Relaxed structures: I41/amd TiO2(101) on P-31m SrSb2O6(10-11)

2 cells of TiO2(101) on 1 of SrSb2O6(10-11), with [1-1-1] along [1-210]; the film is strained by −0.7% and −3.4% in the plane and +2.2% along its normal. The learned potential PET-MAD placed the film on the substrate, for up to three pairs of terminations. DFT then relaxed up to 6 Å on each side of the interface, with the rest of the substrate held and the rest of the film rigid, and the same atoms of each slab alone.

The strained slab of I41/amd TiO2(101) alone (48 O and 24 Ti atoms), relaxed in r2SCAN+rVV10:
72
Lattice="5.2861 0 0 -2.643 7.0393 0 0 0 33.6" pbc="T T F"
O -1.221 3.474 6.691
O -2.542 6.994 6.691
O 2.765 0.965 7.271
O 1.443 4.484 7.271
Ti 2.562 2.897 7.49
Ti 1.24 6.416 7.49
Ti 1.125 0.348 8.188
O 0.787 2.227 8.183
Ti -0.196 3.867 8.188
O -0.535 5.747 8.183
O 3.362 3.206 9.055
O 2.041 6.725 9.055
O 1.486 0.48 10.213
O 0.164 4 10.213
Ti 3.827 3.378 10.955
Ti 2.505 6.897 10.955
O 4.13 1.486 11.073
O 2.809 5.006 11.073
O 2.107 2.73 11.779
O 0.786 6.25 11.779
Ti 2.457 0.856 11.91
Ti 1.135 4.376 11.91
O 0.759 0.216 12.59
O -0.562 3.736 12.59
O 2.788 0.965 13.811
O 1.466 4.484 13.811
Ti 1.088 0.323 14.485
Ti -0.234 3.843 14.485
O 0.11 1.966 14.653
O -1.212 5.485 14.653
O 3.379 3.214 15.342
O 2.058 6.734 15.342
Ti 3.721 1.337 15.505
Ti 2.399 4.856 15.505
O 2.023 0.697 16.185
O 0.701 4.217 16.185
O 4.051 1.445 17.406
O 2.73 4.965 17.406
Ti 2.351 0.804 18.08
Ti 1.03 4.324 18.08
O 1.373 2.447 18.249
O 0.052 5.966 18.249
O 0.678 0.176 18.938
O -0.643 3.695 18.938
Ti -0.302 1.818 19.101
Ti -1.623 5.337 19.101
O 3.287 1.178 19.78
O 1.965 4.698 19.78
O 0.029 1.926 21.001
O -1.292 5.446 21.001
Ti 3.615 1.285 21.675
Ti 2.293 4.805 21.675
O 2.637 2.927 21.844
O 1.315 6.447 21.844
O 1.935 0.652 22.507
O 0.613 4.171 22.507
Ti 0.923 2.283 22.639
Ti -0.398 5.803 22.639
O 4.584 1.659 23.375
O 3.263 5.178 23.375
O 1.38 2.451 24.539
O 0.058 5.971 24.539
Ti -0.342 1.789 25.405
O 3.955 3.426 25.403
Ti -1.664 5.309 25.405
O 2.633 6.946 25.403
Ti 2.192 2.762 26.097
Ti 0.87 6.282 26.097
O 3.301 1.17 26.332
O 1.98 4.69 26.332
O 0.677 2.179 26.897
O -0.644 5.699 26.897
